Relaxed structures from a DFT study of the CsCl-type RuAl(110) / MnP-type NiSi(010) junction

They can include metastable forms and reference structures, such as a clean host or a free molecule. Learned potentials proposed many of the starting structures, and made any amorphous part.

The stack (Al45Ni58Ru45Si58), relaxed in r2SCAN under constraints:
206
Lattice="10.0577 0 0 -4.804 11.294 0 0 0 34" pbc="T T F"
Ru 3.644 0.627 6.5
Al 8.673 0.627 6.5
Ru 0.876 1.882 6.5
Al 5.904 1.882 6.5
Al 3.136 3.137 6.5
Ru 8.165 3.137 6.5
Al 0.367 4.392 6.5
Ru 5.396 4.392 6.5
Al -2.402 5.647 6.5
Ru 2.627 5.647 6.5
Ru -0.142 6.902 6.5
Al 4.887 6.902 6.5
Ru -2.911 8.157 6.5
Al 2.118 8.157 6.5
Al -0.651 9.412 6.5
Ru 4.378 9.412 6.5
Al -3.42 10.667 6.5
Ru 1.609 10.667 6.5
Ru 0 0 8.604
Al 5.029 0 8.604
Al 2.26 1.255 8.604
Ru 7.289 1.255 8.604
Al -0.509 2.51 8.604
Ru 4.52 2.51 8.604
Ru 1.751 3.765 8.604
Al 6.78 3.765 8.604
Ru -1.018 5.02 8.604
Al 4.011 5.02 8.604
Al 1.242 6.274 8.604
Ru 6.271 6.274 8.604
Al -1.526 7.529 8.604
Ru 3.502 7.529 8.604
Ru 0.734 8.784 8.604
Al 5.763 8.784 8.604
Ru -2.035 10.039 8.604
Al 2.994 10.039 8.604
Ru 3.651 0.624 10.683
Al 8.671 0.631 10.695
Ru 0.873 1.886 10.683
Al 5.911 1.879 10.696
Al 3.146 3.135 10.678
Ru 8.153 3.145 10.7
Al 0.343 4.401 10.693
Ru 5.403 4.394 10.697
Ru 2.621 5.646 10.693
Al 7.651 5.653 10.706
Ru -0.145 6.902 10.705
Al 4.89 6.899 10.7
Ru -2.915 8.154 10.701
Al 2.131 8.153 10.693
Al -0.651 9.409 10.691
Ru 4.385 9.411 10.7
Al -3.419 10.666 10.691
Ru 1.616 10.662 10.701
Ru 0.003 0.013 12.801
Al 5.047 0.006 12.786
Al 2.265 1.247 12.765
Ru 7.302 1.266 12.828
Al -0.532 2.52 12.776
Ru 4.518 2.495 12.792
Ru 1.742 3.759 12.756
Al 6.752 3.762 12.823
Ru -1.067 5.029 12.85
Al 4.019 5.006 12.774
Al 1.223 6.275 12.803
Al -1.538 7.536 12.805
Ru 3.526 7.517 12.816
Ru 0.755 8.776 12.794
Al 5.789 8.787 12.825
Al 3.021 10.038 12.811
Ru -2.029 10.05 12.794
Ru 6.255 6.275 12.854
Al 0.379 4.39 14.702
Al 2.159 8.162 14.747
Al -0.567 9.486 14.724
Al 8.69 0.622 14.833
Al 5.889 1.832 14.817
Al 3.085 3.097 14.758
Al -3.429 10.697 14.804
Al 7.527 5.667 14.872
Al 4.901 6.874 14.877
Ru 3.617 0.637 15.044
Ru 0.851 1.898 14.998
Ru 2.64 5.603 14.989
Ru 5.304 4.295 15.103
Ru -0.232 6.894 15.141
Ru -2.818 8.25 15.113
Ru 4.476 9.419 15.083
Ru 1.675 10.691 15.068
Ru 8.131 3.163 15.177
Si 1.38 6.367 16.725
Si -0.46 2.389 16.832
Ni 3.404 7.618 16.846
Ni 1.12 8.745 16.817
Si 2.198 1.441 16.893
Ni 4.427 2.307 16.92
Si 6.509 3.419 16.93
Ni 1.436 3.955 16.864
Si 3.693 4.538 16.918
Si -1.034 4.83 16.921
Si -1.103 8.441 16.918
Si 3.177 10.078 16.899
Si 0.179 11.178 16.888
Si 5.771 8.303 16.961
Ni -2.221 10.396 16.96
Ni -0.004 0.101 17.065
Ni 7.399 1.129 17.112
Ni -2.333 6.628 17.232
Ni 5.289 5.995 17.344
Ni 1.244 7.211 18.709
Ni 2.549 2.99 18.84
Ni -0.129 3.602 18.784
Ni 5.067 3.788 18.844
Ni 0.008 9.598 18.847
Si 9.072 1.368 18.898
Si 6.837 5.307 18.861
Si 4.192 7.275 18.928
Ni -2.502 8.806 18.865
Ni 2.677 9.031 18.864
Ni 5.135 9.482 18.854
Si -3.262 11.047 18.863
Si 1.782 11.108 18.888
Si 4.237 1.567 19.01
Ni 7.483 3.044 18.984
Si 1.573 5.064 18.953
Si -0.954 7.154 18.987
Si 0.899 2.477 20.506
Si -1.537 4.363 20.536
Si 3.485 4.357 20.508
Ni 5.168 5.931 20.513
Si 6.026 8.185 20.532
Ni 0.025 0.267 20.607
Ni 5.042 0.269 20.622
Ni 2.546 0.948 20.557
Si 5.929 2.527 20.602
Ni 0.108 5.905 20.582
Ni -2.404 6.607 20.649
Ni 2.671 6.568 20.638
Si 1.11 8.34 20.605
Si -1.467 10.015 20.553
Si 3.586 10.06 20.601
Ni 7.571 0.974 20.659
Ni 2.483 3.112 22.244
Ni 7.53 3.129 22.244
Ni 0.002 3.777 22.247
Si -0.769 7.232 22.248
Si 4.253 7.197 22.231
Si 4.115 1.574 22.269
Si 9.181 1.586 22.271
Ni 5.006 3.792 22.266
Si 1.683 5.309 22.261
Si 6.683 5.321 22.273
Ni -2.429 8.767 22.266
Ni 2.62 8.767 22.294
Ni 5.141 9.424 22.254
Ni 0.101 9.455 22.277
Si -3.227 10.974 22.258
Si 1.803 10.974 22.285
Ni 0.007 0.289 23.938
Ni 5.036 0.289 23.938
Ni 2.538 0.959 23.938
Ni 7.567 0.959 23.938
Si 0.91 2.507 23.938
Si 5.939 2.507 23.938
Si -1.558 4.393 23.938
Si 3.471 4.393 23.938
Ni 0.119 5.936 23.938
Ni 5.148 5.936 23.938
Ni -2.378 6.606 23.938
Ni 2.651 6.606 23.938
Si 1.023 8.154 23.938
Si 6.052 8.154 23.938
Si -1.446 10.04 23.938
Si 3.583 10.04 23.938
Si 4.126 1.572 25.616
Si 9.155 1.572 25.616
Ni 2.499 3.12 25.616
Ni 7.527 3.12 25.616
Ni 0.001 3.79 25.616
Ni 5.03 3.79 25.616
Si 1.679 5.333 25.616
Si 6.707 5.333 25.616
Si -0.79 7.219 25.616
Si 4.239 7.219 25.616
Ni -2.418 8.767 25.616
Ni 2.611 8.767 25.616
Ni 0.113 9.437 25.616
Ni 5.142 9.437 25.616
Si -3.238 10.98 25.616
Si 1.791 10.98 25.616
Ni 0.007 0.289 27.294
Ni 5.036 0.289 27.294
Ni 2.538 0.959 27.294
Ni 7.567 0.959 27.294
Si 0.91 2.507 27.294
Si 5.939 2.507 27.294
Si -1.558 4.393 27.294
Si 3.471 4.393 27.294
Ni 0.119 5.936 27.294
Ni 5.148 5.936 27.294
Ni -2.378 6.606 27.294
Ni 2.651 6.606 27.294
Si 1.023 8.154 27.294
Si 6.052 8.154 27.294
Si -1.446 10.04 27.294
Si 3.583 10.04 27.294

The stack (Al45Ni58Ru45Si58), relaxed in r2SCAN under constraints:
206
Lattice="10.0577 0 0 -4.804 11.294 0 0 0 34" pbc="T T F"
Ru 3.644 0.627 6.5
Al 8.673 0.627 6.5
Ru 0.876 1.882 6.5
Al 5.904 1.882 6.5
Al 3.136 3.137 6.5
Ru 8.165 3.137 6.5
Al 0.367 4.392 6.5
Ru 5.396 4.392 6.5
Al -2.402 5.647 6.5
Ru 2.627 5.647 6.5
Ru -0.142 6.902 6.5
Al 4.887 6.902 6.5
Ru -2.911 8.157 6.5
Al 2.118 8.157 6.5
Al -0.651 9.412 6.5
Ru 4.378 9.412 6.5
Al -3.42 10.667 6.5
Ru 1.609 10.667 6.5
Ru 0 0 8.604
Al 5.029 0 8.604
Al 2.26 1.255 8.604
Ru 7.289 1.255 8.604
Al -0.509 2.51 8.604
Ru 4.52 2.51 8.604
Ru 1.751 3.765 8.604
Al 6.78 3.765 8.604
Ru -1.018 5.02 8.604
Al 4.011 5.02 8.604
Al 1.242 6.274 8.604
Ru 6.271 6.274 8.604
Al -1.526 7.529 8.604
Ru 3.502 7.529 8.604
Ru 0.734 8.784 8.604
Al 5.763 8.784 8.604
Ru -2.035 10.039 8.604
Al 2.994 10.039 8.604
Ru 3.652 0.63 10.693
Al 8.679 0.623 10.705
Ru 0.869 1.882 10.697
Al 5.929 1.876 10.693
Al 3.127 3.141 10.678
Ru 8.176 3.131 10.7
Al 0.362 4.397 10.696
Ru 5.399 4.39 10.683
Al -2.399 5.646 10.695
Ru 2.621 5.652 10.683
Ru -0.148 6.909 10.701
Al 4.887 6.904 10.692
Ru -2.917 8.159 10.7
Al 2.12 8.161 10.692
Al -0.663 9.418 10.693
Ru 4.384 9.416 10.702
Al -3.421 10.671 10.7
Ru 1.613 10.668 10.705
Al 5.048 0 12.805
Ru 7.339 1.246 12.848
Al 2.254 1.269 12.775
Al -0.479 2.514 12.823
Ru 4.53 2.516 12.757
Ru 1.755 3.78 12.792
Al 6.804 3.756 12.776
Ru -1.03 5.009 12.826
Al 4.008 5.028 12.765
Al 1.225 6.271 12.786
Ru 6.269 6.262 12.801
Al -1.554 7.532 12.811
Ru 3.496 7.519 12.795
Ru 0.713 8.793 12.794
Al 5.738 8.781 12.826
Al 3.005 10.033 12.805
Ru -2.058 10.053 12.817
Ru 0.018 0 12.852
Al 5.893 1.884 14.701
Al 2.034 8.084 14.727
Al -0.692 9.405 14.748
Al 3.187 3.18 14.757
Al 0.382 4.442 14.816
Al 7.642 5.652 14.833
Al 4.896 6.872 14.807
Al 8.803 0.608 14.867
Al -3.435 10.694 14.877
Ru 3.63 0.672 14.996
Ru 5.424 4.376 15.002
Ru 2.656 5.638 15.043
Ru 0.971 1.981 15.105
Ru -0.206 6.878 15.065
Ru -3.009 8.145 15.083
Ru 4.285 9.319 15.11
Ru 1.7 10.677 15.139
Ru 8.203 3.112 15.175
Si 0.083 11.194 16.729
Si 6.737 3.885 16.833
Ni 0.356 8.821 16.815
Ni -1.939 9.936 16.844
Si 7.307 1.44 16.914
Si 2.59 1.754 16.923
Ni 4.851 2.313 16.869
Si -0.236 2.848 16.931
Ni 1.836 3.975 16.92
Si 4.076 4.836 16.896
Si 1.29 6.394 16.885
Si -1.705 7.491 16.9
Si 2.577 9.14 16.919
Ni 3.681 7.174 16.962
Si 5.753 9.273 16.961
Ni -1.102 5.145 17.114
Ni 6.288 6.172 17.065
Ni 3.824 10.946 17.23
Ni 1.006 0.285 17.347
Ni 0.261 10.352 18.713
Ni 1.23 2.49 18.847
Ni 6.422 2.672 18.786
Ni 3.746 3.288 18.842
Ni 1.488 7.972 18.839
Ni 6.417 8.092 18.843
Si 9.517 0.971 18.864
Si 7.281 4.906 18.895
Si -0.291 6.466 18.888
Si 4.75 6.529 18.857
Ni -1.186 8.541 18.862
Ni 3.998 8.768 18.856
Si -2.697 10.3 18.931
Si 4.722 1.207 18.955
Ni -1.187 3.234 18.989
Si 2.061 4.712 19.01
Si 2.455 10.427 18.99
Ni 1.129 0.348 20.516
Si 2.813 1.921 20.509
Si 7.834 1.916 20.538
Si 5.398 3.802 20.506
Si 2.961 7.56 20.549
Si 5.525 9.384 20.528
Ni 6.192 0.375 20.585
Si 0.37 3.754 20.604
Ni 3.752 5.332 20.557
Ni 1.257 6.011 20.62
Ni 6.272 6.011 20.603
Si -2.095 7.514 20.6
Si 0.383 9.226 20.604
Ni -1.174 11.005 20.637
Ni -1.274 5.306 20.658
Ni 3.9 10.966 20.655
Ni 6.296 2.503 22.248
Ni -1.232 3.152 22.243
Ni 3.815 3.168 22.243
Si 2.263 10.339 22.249
Si -2.759 10.376 22.231
Si -0.385 0.961 22.274
Si 4.615 0.971 22.261
Ni 1.293 2.488 22.266
Si 2.184 4.706 22.269
Si 7.174 4.695 22.27
Si -0.309 6.599 22.284
Si 4.722 6.599 22.257
Ni 1.394 8.117 22.277
Ni 6.411 8.149 22.254
Ni -1.126 8.806 22.293
Ni 3.924 8.806 22.264
Ni 1.151 0.344 23.938
Ni 6.179 0.344 23.938
Si 2.828 1.887 23.938
Si 7.857 1.887 23.938
Si 0.359 3.773 23.938
Si 5.388 3.773 23.938
Ni -1.268 5.321 23.938
Ni 3.761 5.321 23.938
Ni 1.263 5.991 23.938
Ni 6.292 5.991 23.938
Si -2.088 7.534 23.938
Si 2.941 7.534 23.938
Si 0.472 9.42 23.938
Si 5.501 9.42 23.938
Ni -1.156 10.968 23.938
Ni 3.873 10.968 23.938
Si 4.62 0.947 25.616
Si 9.649 0.947 25.616
Ni 1.269 2.49 25.616
Ni 6.298 2.49 25.616
Ni -1.229 3.16 25.616
Ni 3.8 3.16 25.616
Si 2.172 4.708 25.616
Si 7.201 4.708 25.616
Si -0.296 6.594 25.616
Si 4.733 6.594 25.616
Ni 1.381 8.137 25.616
Ni 6.41 8.137 25.616
Ni -1.116 8.807 25.616
Ni 3.913 8.807 25.616
Si -2.744 10.355 25.616
Si 2.285 10.355 25.616
Ni 1.151 0.344 27.294
Ni 6.179 0.344 27.294
Si 2.828 1.887 27.294
Si 7.857 1.887 27.294
Si 0.359 3.773 27.294
Si 5.388 3.773 27.294
Ni -1.268 5.321 27.294
Ni 3.761 5.321 27.294
Ni 1.263 5.991 27.294
Ni 6.292 5.991 27.294
Si -2.088 7.534 27.294
Si 2.941 7.534 27.294
Si 0.472 9.42 27.294
Si 5.501 9.42 27.294
Ni -1.156 10.968 27.294
Ni 3.873 10.968 27.294

The stack (Al45Ni58Ru45Si58), relaxed in r2SCAN under constraints:
206
Lattice="10.0577 0 0 -4.804 11.294 0 0 0 34" pbc="T T F"
Ru 3.644 0.627 6.5
Al 8.673 0.627 6.5
Ru 0.876 1.882 6.5
Al 5.904 1.882 6.5
Al 3.136 3.137 6.5
Ru 8.165 3.137 6.5
Al 0.367 4.392 6.5
Ru 5.396 4.392 6.5
Al -2.402 5.647 6.5
Ru 2.627 5.647 6.5
Ru -0.142 6.902 6.5
Al 4.887 6.902 6.5
Ru -2.911 8.157 6.5
Al 2.118 8.157 6.5
Al -0.651 9.412 6.5
Ru 4.378 9.412 6.5
Al -3.42 10.667 6.5
Ru 1.609 10.667 6.5
Ru 0 0 8.604
Al 5.029 0 8.604
Al 2.26 1.255 8.604
Ru 7.289 1.255 8.604
Al -0.509 2.51 8.604
Ru 4.52 2.51 8.604
Ru 1.751 3.765 8.604
Al 6.78 3.765 8.604
Ru -1.018 5.02 8.604
Al 4.011 5.02 8.604
Al 1.242 6.274 8.604
Ru 6.271 6.274 8.604
Al -1.526 7.529 8.604
Ru 3.502 7.529 8.604
Ru 0.734 8.784 8.604
Al 5.763 8.784 8.604
Ru -2.035 10.039 8.604
Al 2.994 10.039 8.604
Ru 3.654 0.622 10.693
Al 8.677 0.623 10.686
Ru 0.884 1.882 10.689
Al 5.908 1.879 10.682
Al 3.135 3.142 10.682
Ru 8.168 3.137 10.676
Al 0.365 4.397 10.688
Ru 5.39 4.401 10.68
Ru 2.615 5.659 10.7
Al 7.649 5.656 10.686
Ru -0.14 6.906 10.703
Al 4.866 6.913 10.703
Ru -2.915 8.161 10.702
Al 2.118 8.16 10.72
Al -0.639 9.405 10.705
Ru 4.379 9.409 10.71
Al -3.406 10.663 10.691
Ru 1.613 10.656 10.707
Al 6.775 3.761 12.749
Ru 0.036 0.007 12.78
Al 2.297 1.255 12.798
Ru 7.3 1.255 12.779
Al -0.505 2.512 12.768
Ru 4.524 2.519 12.774
Ru 1.752 3.775 12.792
Ru -1.045 5.012 12.78
Al 3.973 5.034 12.774
Al 1.21 6.272 12.831
Ru 6.236 6.286 12.788
Al -1.526 7.521 12.801
Al 5.751 8.793 12.829
Ru -1.998 10.03 12.811
Al 3.016 10.034 12.827
Al 0.257 11.29 12.819
Ru 3.468 7.527 12.881
Ru 0.736 8.773 12.871
Al 8.766 0.695 14.739
Al -3.35 10.713 14.746
Al 5.902 1.886 14.789
Al 3.139 3.117 14.797
Al 0.287 4.317 14.753
Al 7.566 5.616 14.759
Al 4.852 6.936 14.831
Ru 5.327 4.387 14.938
Al 2.066 8.173 14.903
Al -0.613 9.387 14.868
Ru 0.932 1.934 15.024
Ru 8.093 3.128 15.017
Ru -2.889 8.148 15.03
Ru 3.76 0.659 15.051
Ru -0.252 6.772 15.128
Ru 4.425 9.466 15.115
Ru 1.743 10.729 15.092
Ru 2.498 5.597 15.202
Ni 0.361 0.078 16.804
Si 4.11 4.915 16.804
Si 6.148 9.172 16.849
Si 2.409 1.273 16.899
Ni 7.126 1.509 16.948
Si -0.596 2.417 16.856
Si 6.589 3.808 16.852
Ni -1.397 4.809 16.944
Ni 6.047 6.285 16.851
Si -1.891 7.045 16.91
Ni -2.006 10.296 16.851
Si 0.308 10.774 16.94
Si 3.43 10.77 16.897
Ni 4.421 2.619 17.044
Si 0.722 5.592 16.957
Ni 1.819 3.524 17.151
Si 2.746 6.94 17.199
Ni -0.361 8.504 17.34
Ni 2.008 9.101 17.317
Ni 4.349 8.332 17.654
Ni 4.213 0.617 18.75
Ni 9.13 0.712 18.827
Si 5.924 2.18 18.821
Ni 4.297 6.086 18.809
Ni 1.835 11.263 18.842
Ni 1.713 0.007 18.916
Si 0.891 2.142 18.852
Si 3.438 3.861 18.87
Ni -0.649 6.248 18.862
Si 6.046 7.631 18.905
Si 1.051 7.779 18.929
Si -1.497 9.671 18.941
Si -1.508 4.019 19.02
Ni 1.83 5.535 18.955
Ni 6.872 5.458 18.969
Si 3.491 9.784 19.115
Si 2.697 1.182 20.541
Si 7.684 1.183 20.549
Si 5.246 4.915 20.524
Si -2.218 6.813 20.536
Ni 4.481 8.369 20.549
Ni -3.057 9.022 20.541
Si 0.31 10.653 20.499
Si 5.399 10.663 20.471
Ni -0.651 2.71 20.594
Ni 4.373 2.704 20.572
Ni 1.873 3.399 20.581
Ni 6.891 3.376 20.563
Si 0.24 4.956 20.574
Si 2.826 6.822 20.56
Ni -0.558 8.374 20.58
Ni 1.935 9.06 20.642
Ni 4.226 0.574 22.235
Ni 9.27 0.577 22.23
Si 0.905 2.116 22.242
Si 5.917 2.112 22.243
Si -1.583 4.008 22.245
Si 3.466 4.008 22.24
Ni 1.825 5.555 22.236
Ni 6.841 5.555 22.233
Ni 4.357 6.215 22.236
Si 6.032 7.768 22.225
Si -1.474 9.66 22.234
Si 3.582 9.67 22.235
Ni -3.109 11.208 22.239
Ni 1.922 11.204 22.24
Ni -0.688 6.227 22.252
Si 0.992 7.751 22.262
Si 2.682 1.18 23.913
Si 7.71 1.18 23.913
Ni -0.67 2.723 23.913
Ni 4.359 2.723 23.913
Ni 1.862 3.393 23.913
Ni 6.89 3.393 23.913
Si 0.234 4.941 23.913
Si 5.263 4.941 23.913
Si -2.235 6.827 23.913
Si 2.794 6.827 23.913
Ni -0.557 8.37 23.913
Ni 4.472 8.37 23.913
Ni -3.055 9.04 23.913
Ni 1.974 9.04 23.913
Si 0.346 10.588 23.913
Si 5.375 10.588 23.913
Ni 4.241 0.577 25.591
Ni 9.27 0.577 25.591
Si 0.889 2.12 25.591
Si 5.918 2.12 25.591
Si -1.579 4.006 25.591
Si 3.45 4.006 25.591
Ni 1.822 5.554 25.591
Ni 6.851 5.554 25.591
Ni -0.676 6.224 25.591
Ni 4.353 6.224 25.591
Si 1.002 7.767 25.591
Si 6.031 7.767 25.591
Si -1.467 9.653 25.591
Si 3.562 9.653 25.591
Ni -3.095 11.201 25.591
Ni 1.934 11.201 25.591
Si 2.682 1.18 27.269
Si 7.71 1.18 27.269
Ni -0.67 2.723 27.269
Ni 4.359 2.723 27.269
Ni 1.862 3.393 27.269
Ni 6.89 3.393 27.269
Si 0.234 4.941 27.269
Si 5.263 4.941 27.269
Si -2.235 6.827 27.269
Si 2.794 6.827 27.269
Ni -0.557 8.37 27.269
Ni 4.472 8.37 27.269
Ni -3.055 9.04 27.269
Ni 1.974 9.04 27.269
Si 0.346 10.588 27.269
Si 5.375 10.588 27.269

The stack (Al45Ni57Ru45Si57), relaxed in r2SCAN under constraints:
204
Lattice="10.0577 0 0 -4.804 11.294 0 0 0 34" pbc="T T F"
Ru 3.644 0.627 6.5
Al 8.673 0.627 6.5
Ru 0.876 1.882 6.5
Al 5.904 1.882 6.5
Al 3.136 3.137 6.5
Ru 8.165 3.137 6.5
Al 0.367 4.392 6.5
Ru 5.396 4.392 6.5
Al -2.402 5.647 6.5
Ru 2.627 5.647 6.5
Ru -0.142 6.902 6.5
Al 4.887 6.902 6.5
Ru -2.911 8.157 6.5
Al 2.118 8.157 6.5
Al -0.651 9.412 6.5
Ru 4.378 9.412 6.5
Al -3.42 10.667 6.5
Ru 1.609 10.667 6.5
Ru 0 0 8.604
Al 5.029 0 8.604
Al 2.26 1.255 8.604
Ru 7.289 1.255 8.604
Al -0.509 2.51 8.604
Ru 4.52 2.51 8.604
Ru 1.751 3.765 8.604
Al 6.78 3.765 8.604
Ru -1.018 5.02 8.604
Al 4.011 5.02 8.604
Al 1.242 6.274 8.604
Ru 6.271 6.274 8.604
Al -1.526 7.529 8.604
Ru 3.502 7.529 8.604
Ru 0.734 8.784 8.604
Al 5.763 8.784 8.604
Ru -2.035 10.039 8.604
Al 2.994 10.039 8.604
Ru 3.64 0.625 10.691
Al 8.681 0.627 10.686
Ru 0.88 1.883 10.691
Al 5.894 1.887 10.689
Al 3.13 3.139 10.701
Ru 8.163 3.144 10.689
Al 0.37 4.392 10.703
Ru 5.392 4.397 10.692
Ru 2.626 5.646 10.691
Al 7.648 5.654 10.706
Ru -0.142 6.902 10.69
Al 4.885 6.902 10.708
Ru -2.914 8.157 10.696
Al 2.125 8.152 10.704
Al -0.655 9.41 10.698
Ru 4.381 9.408 10.694
Al -3.415 10.663 10.7
Ru 1.611 10.662 10.687
Al 5.027 -0.001 12.773
Al 2.26 1.25 12.794
Ru 7.287 1.258 12.764
Al -0.5 2.51 12.777
Ru 4.501 2.513 12.808
Ru 1.747 3.764 12.834
Al 6.763 3.777 12.782
Ru -1.017 5.035 12.811
Al 3.998 5.023 12.789
Al 1.252 6.268 12.791
Ru 6.259 6.284 12.84
Al -1.538 7.531 12.796
Ru 3.505 7.521 12.836
Ru 0.734 8.776 12.807
Al 5.762 8.781 12.807
Ru -2.03 10.025 12.828
Al 3.005 10.032 12.784
Ru -4.793 11.288 12.8
Al 8.672 0.64 14.769
Al 5.907 1.916 14.77
Al 0.33 4.381 14.832
Al 7.652 5.627 14.82
Al 2.114 8.187 14.81
Al -0.603 9.402 14.829
Al -3.41 10.629 14.832
Al 3.098 3.105 14.868
Al 4.881 6.905 14.894
Ru 3.676 0.609 15.03
Ru 0.887 1.856 15.05
Ru 8.165 3.133 14.957
Ru 5.299 4.417 15.03
Ru 4.394 9.421 15.044
Ru 1.626 10.692 14.988
Ru 2.591 5.646 15.102
Ru -0.135 6.899 15.069
Ru -2.893 8.16 15.12
Si 5.201 0.255 16.815
Si 2.211 0.909 16.814
Ni 7.302 1.372 16.786
Si 6.669 3.748 16.754
Si 3.052 10.27 16.849
Si -0.576 2.366 16.862
Ni 4.579 2.546 16.945
Si 3.769 4.816 16.949
Ni 6.455 6.1 16.914
Si 1.264 6.347 16.875
Si -1.489 7.471 16.871
Ni 3.366 7.758 16.888
Si 5.68 8.67 16.938
Ni 5.222 11.288 16.86
Ni 1.303 3.829 17.072
Ni -1.243 4.666 17.092
Ni 0.975 8.96 17.051
Ni -1.508 9.987 17.07
Si 2.854 3.058 18.624
Ni 3.492 0.811 18.736
Ni 1.031 1.548 18.668
Ni 8.536 0.782 18.848
Ni 5.931 1.34 18.828
Si 7.673 2.933 18.769
Si 0.273 5.007 18.783
Si 5.404 5.11 18.793
Si 2.762 8.728 18.839
Si 0.187 10.303 18.828
Ni 3.621 6.446 18.915
Ni -1.454 6.524 18.907
Ni 1.106 7.2 18.939
Ni 6.096 7.34 18.941
Si -2.201 8.759 18.886
Si 5.4 10.562 18.922
Si 6.922 0.185 20.447
Si 1.94 0.301 20.428
Si -0.513 2.104 20.415
Si 4.479 2.105 20.417
Ni 1.175 3.64 20.4
Ni 6.172 3.675 20.429
Ni -1.357 4.307 20.413
Ni 3.697 4.298 20.461
Si 2.054 5.833 20.482
Si 7.063 5.889 20.5
Si -0.475 7.771 20.524
Si 4.561 7.778 20.519
Ni 3.775 9.969 20.499
Ni -3.775 9.333 20.561
Ni 1.24 9.275 20.553
Ni -1.263 9.994 20.597
Ni 3.502 0.864 22.145
Ni 8.526 0.858 22.13
Ni 1.007 1.529 22.147
Ni 6.041 1.518 22.133
Si 2.692 3.067 22.137
Si 7.728 3.069 22.12
Si 0.225 4.89 22.116
Si 5.259 4.918 22.146
Ni -1.406 6.461 22.175
Ni 3.62 6.467 22.172
Ni 1.119 7.126 22.151
Ni 6.145 7.155 22.175
Si -2.223 8.67 22.2
Si 2.809 8.679 22.183
Si 0.347 10.622 22.187
Si 5.363 10.628 22.181
Si 1.922 0.225 23.831
Si 6.951 0.225 23.831
Si -0.547 2.111 23.831
Si 4.482 2.111 23.831
Ni 1.131 3.655 23.831
Ni 6.16 3.655 23.831
Ni -1.367 4.325 23.831
Ni 3.662 4.325 23.831
Si 2.035 5.872 23.831
Si 7.063 5.872 23.831
Si -0.434 7.758 23.831
Si 4.595 7.758 23.831
Ni -3.785 9.302 23.831
Ni 1.243 9.302 23.831
Ni -1.254 9.972 23.831
Ni 3.775 9.972 23.831
Ni 3.51 0.838 25.509
Ni 8.539 0.838 25.509
Ni 1.013 1.509 25.509
Ni 6.042 1.509 25.509
Si 2.69 3.052 25.509
Si 7.719 3.052 25.509
Si 0.222 4.938 25.509
Si 5.25 4.938 25.509
Ni -1.406 6.485 25.509
Ni 3.623 6.485 25.509
Ni 1.125 7.156 25.509
Ni 6.154 7.156 25.509
Si -2.226 8.699 25.509
Si 2.803 8.699 25.509
Si 0.334 10.585 25.509
Si 5.363 10.585 25.509
Si 1.922 0.225 27.187
Si 6.951 0.225 27.187
Si -0.547 2.111 27.187
Si 4.482 2.111 27.187
Ni 1.131 3.655 27.187
Ni 6.16 3.655 27.187
Ni -1.367 4.325 27.187
Ni 3.662 4.325 27.187
Si 2.035 5.872 27.187
Si 7.063 5.872 27.187
Si -0.434 7.758 27.187
Si 4.595 7.758 27.187
Ni -3.785 9.302 27.187
Ni 1.243 9.302 27.187
Ni -1.254 9.972 27.187
Ni 3.775 9.972 27.187
